Relaxed surfaces of Zn2VF6 (P42/mnm)

Miller indices refer to the conventional cell with roughly a = 4.7 Å, c = 9.5 Å. A slab's termination, or an adsorbate's site, needn't be the most stable one. Unless it was free, the lattice is the bulk crystal's, which may come from another functional.

A (101) slab (36 F, 6 V and 12 Zn atoms, net moment 18 μB), relaxed in r2SCAN+U:
54
Lattice="4.7407 0 0 0 10.6164 0 0 0 26.1694" pbc="T T F"
F 0.677 5.187 7.236
F 1.693 10.495 7.236
F 3.702 2.008 7.366
F 3.409 7.316 7.366
Zn 4.66 3.542 7.662
Zn 2.451 8.85 7.662
V 2.452 1.091 8.757
F 1.377 2.88 8.802
V 4.659 6.4 8.757
F 0.994 8.188 8.802
F 3.577 4.626 8.957
F 3.534 9.934 8.957
F 1.058 0.389 10.192
F 1.313 5.697 10.192
F 3.394 2.151 10.326
Zn 2.319 3.909 10.304
F 3.717 7.459 10.326
Zn 0.051 9.217 10.304
Zn 0.024 1.417 11.645
F 0.97 3.209 11.573
Zn 2.346 6.725 11.645
F 1.401 8.517 11.573
F 3.284 4.941 11.764
F 3.827 10.249 11.764
F 1.402 0.813 13.016
F 0.968 6.121 13.016
V 0 4.266 13.085
V 2.37 9.574 13.085
F 3.772 2.41 13.154
F 3.339 7.718 13.154
F 1.457 3.59 14.405
F 0.913 8.899 14.405
Zn 2.394 1.806 14.525
Zn 4.717 7.115 14.525
F 3.34 0.014 14.596
F 3.771 5.322 14.596
F 1.024 1.072 15.843
F 1.347 6.38 15.843
Zn 2.422 4.622 15.865
Zn 4.69 9.93 15.865
F 3.428 2.834 15.978
F 3.683 8.142 15.978
F 1.163 3.905 17.212
F 1.207 9.213 17.212
F 3.747 0.343 17.368
V 0.082 2.131 17.413
F 3.364 5.651 17.368
V 2.289 7.44 17.413
Zn 0.08 4.989 18.507
Zn 2.29 10.297 18.507
F 1.332 1.215 18.803
F 1.039 6.523 18.803
F 4.064 3.344 18.933
F 3.048 8.653 18.933

A (110) slab (48 F, 8 V and 16 Zn atoms, net moment 24 μB), relaxed in r2SCAN+U:
72
Lattice="6.7044 0 0 0 9.4991 0 0 0 27.2735" pbc="T T F"
F 0 0 7.263
F 0 3.152 7.312
F 0 6.347 7.312
Zn 0 1.571 8.399
Zn 0 7.928 8.399
F 2.101 1.651 8.517
F 4.603 1.651 8.517
V 0 4.75 8.547
F 2.118 4.75 8.544
F 4.587 4.75 8.544
F 2.101 7.848 8.517
F 4.603 7.848 8.517
V 3.352 0 8.637
Zn 3.352 3.183 8.772
Zn 3.352 6.316 8.772
F 0 0 9.805
F 0 3.098 9.905
F 0 6.401 9.905
F 3.352 0 10.676
F 3.352 3.149 10.731
F 3.352 6.35 10.731
V 0 0 11.871
F 1.344 1.604 11.935
F 5.361 1.604 11.935
Zn 0 3.161 11.88
Zn 0 6.338 11.88
F 1.344 7.895 11.935
F 5.361 7.895 11.935
Zn 3.352 1.566 12.04
F 1.287 4.75 11.972
F 5.418 4.75 11.972
Zn 3.352 7.933 12.04
V 3.352 4.75 12.076
F 3.352 0 13.304
F 3.352 3.108 13.362
F 3.352 6.391 13.362
F 0 3.108 13.912
F 0 6.391 13.912
F 0 0 13.969
Zn 0 1.566 15.234
V 0 4.75 15.197
Zn 0 7.933 15.234
F 2.008 1.604 15.339
F 4.696 1.604 15.339
F 2.065 4.75 15.301
F 4.639 4.75 15.301
F 2.008 7.895 15.339
F 4.696 7.895 15.339
V 3.352 0 15.402
Zn 3.352 3.161 15.394
Zn 3.352 6.338 15.394
F 0 3.149 16.543
F 0 6.35 16.543
F 0 0 16.597
F 3.352 3.098 17.369
F 3.352 6.401 17.369
F 3.352 0 17.468
Zn 0 3.183 18.501
Zn 0 6.316 18.501
V 0 0 18.637
F 1.235 4.75 18.73
V 3.352 4.75 18.726
F 5.47 4.75 18.73
F 1.251 1.651 18.757
F 5.453 1.651 18.757
F 1.251 7.848 18.757
F 5.453 7.848 18.757
Zn 3.352 1.571 18.874
Zn 3.352 7.928 18.874
F 3.352 0 20.011
F 3.352 3.152 19.961
F 3.352 6.347 19.961

A (100) slab (36 F, 6 V and 12 Zn atoms, net moment 18 μB), relaxed in r2SCAN+U:
54
Lattice="4.7407 0 0 0 9.4991 0 0 0 28.2906" pbc="T T F"
F 1.608 0 7.234
F 1.677 3.123 7.251
F 1.677 6.376 7.251
Zn 2.231 1.552 8.202
V 2.417 4.75 8.213
Zn 2.231 7.947 8.202
F 3.324 0 9.037
F 3.388 3.081 9.088
F 3.388 6.418 9.088
F 0.942 1.599 9.72
F 0.964 4.75 9.678
F 0.942 7.9 9.72
V 4.679 0 10.606
Zn 4.72 3.171 10.58
Zn 4.72 6.328 10.58
F 3.781 4.75 11.446
F 3.728 1.626 11.51
F 3.728 7.873 11.51
F 1.369 3.138 12.041
F 1.369 6.361 12.041
F 1.384 0 12.096
Zn 2.329 1.58 12.962
V 2.34 4.75 12.953
Zn 2.329 7.919 12.962
F 3.262 0 13.854
F 3.293 3.132 13.875
F 3.293 6.367 13.875
F 0.923 1.618 14.415
F 0.892 4.75 14.437
F 0.923 7.881 14.415
V 4.71 0 15.338
Zn 4.7 3.17 15.328
Zn 4.7 6.33 15.328
F 3.739 1.612 16.249
F 3.754 4.75 16.195
F 3.739 7.888 16.249
F 1.411 0 16.845
F 1.357 3.124 16.78
F 1.357 6.375 16.78
Zn 2.35 1.579 17.711
V 2.309 4.75 17.685
Zn 2.35 7.921 17.711
F 3.334 0 18.613
F 3.313 3.151 18.57
F 3.313 6.349 18.57
F 1.018 1.669 19.203
F 1.018 7.83 19.203
F 0.953 4.75 19.254
V 0.047 0 20.078
Zn 4.601 3.197 20.088
Zn 4.601 6.302 20.088
F 4.047 1.626 21.039
F 4.047 7.873 21.039
F 3.978 4.75 21.057

A (201) slab (60 F, 10 V and 20 Zn atoms, net moment 30 μB), relaxed in r2SCAN+U:
90
Lattice="4.7407 0 0 0 19.5808 0 0 0 27.5155" pbc="T T F"
F 0.608 6.71 7.311
F 3.734 3.568 8.091
Zn 4.682 5.136 8.089
F 0.712 9.945 8.066
F 1.722 1.403 8.413
V 4.693 8.179 8.633
F 0.736 12.914 8.772
F 3.628 6.463 9.161
F 3.431 17.898 9.205
Zn 2.459 19.445 9.175
F 1.436 4.722 9.276
Zn 0.117 11.212 9.395
F 0.801 15.873 9.533
V 2.472 2.919 9.626
F 3.688 9.53 9.859
F 1.349 7.754 10.085
Zn 0.124 14.186 10.093
F 3.531 1.225 10.212
F 0.991 19.036 10.413
F 3.753 12.476 10.55
Zn 2.352 6.003 10.604
V 4.673 17.24 10.749
F 3.412 4.285 10.949
F 1.394 10.765 10.862
F 1.068 2.538 11.166
F 3.677 15.432 11.233
Zn 2.37 9.064 11.331
Zn 0.069 0.784 11.65
F 1.388 13.827 11.601
F 3.303 7.327 11.793
F 0.972 5.585 11.941
F 3.735 18.657 12.044
V 2.419 12.103 12.1
F 1.37 16.882 12.279
Zn 0.045 3.829 12.39
F 3.391 10.314 12.578
Zn 2.389 15.171 12.747
F 0.992 8.724 12.77
F 3.854 2.114 12.873
F 1.428 0.383 13.031
V 0.019 6.933 13.226
F 3.414 13.471 13.305
Zn 2.38 18.206 13.466
F 1 11.733 13.585
F 3.797 5.122 13.663
F 1.426 3.538 13.852
F 3.37 16.508 13.931
Zn 0.01 10.035 14.05
F 1.043 14.769 14.21
V 2.39 1.727 14.29
F 3.799 8.277 14.484
F 1.484 6.545 14.642
F 3.362 19.517 14.746
Zn 0.018 13.07 14.769
F 1.02 17.927 14.937
Zn 2.415 4.83 15.125
F 3.74 11.358 15.236
V 0.049 16.138 15.416
F 1.365 9.584 15.471
F 3.343 3.075 15.574
F 0.932 1.333 15.722
Zn 2.439 7.876 15.866
F 3.758 14.414 15.915
Zn 0 19.177 16.184
F 3.438 6.122 16.349
F 1.307 12.809 16.283
F 1.042 4.375 16.567
F 3.764 17.476 16.654
V 2.303 11 16.766
Zn 4.722 2.657 16.911
F 1.383 15.764 16.966
F 3.361 9.204 17.102
F 1.161 7.434 17.304
F 3.719 0.906 17.43
Zn 2.494 14.055 17.422
F 1.318 18.71 17.657
V 0.102 5.741 17.889
F 3.172 12.367 17.982
Zn 2.487 17.028 18.121
F 3.806 3.938 18.239
Zn 0.088 8.796 18.341
F 1.061 10.343 18.311
F 1.257 2.196 18.355
F 3.107 15.326 18.743
V 2.322 0.481 18.882
F 4.092 7.256 19.103
Zn 2.311 3.524 19.427
F 1.364 5.092 19.424
F 3.082 18.296 19.45
F 2.979 1.95 20.204
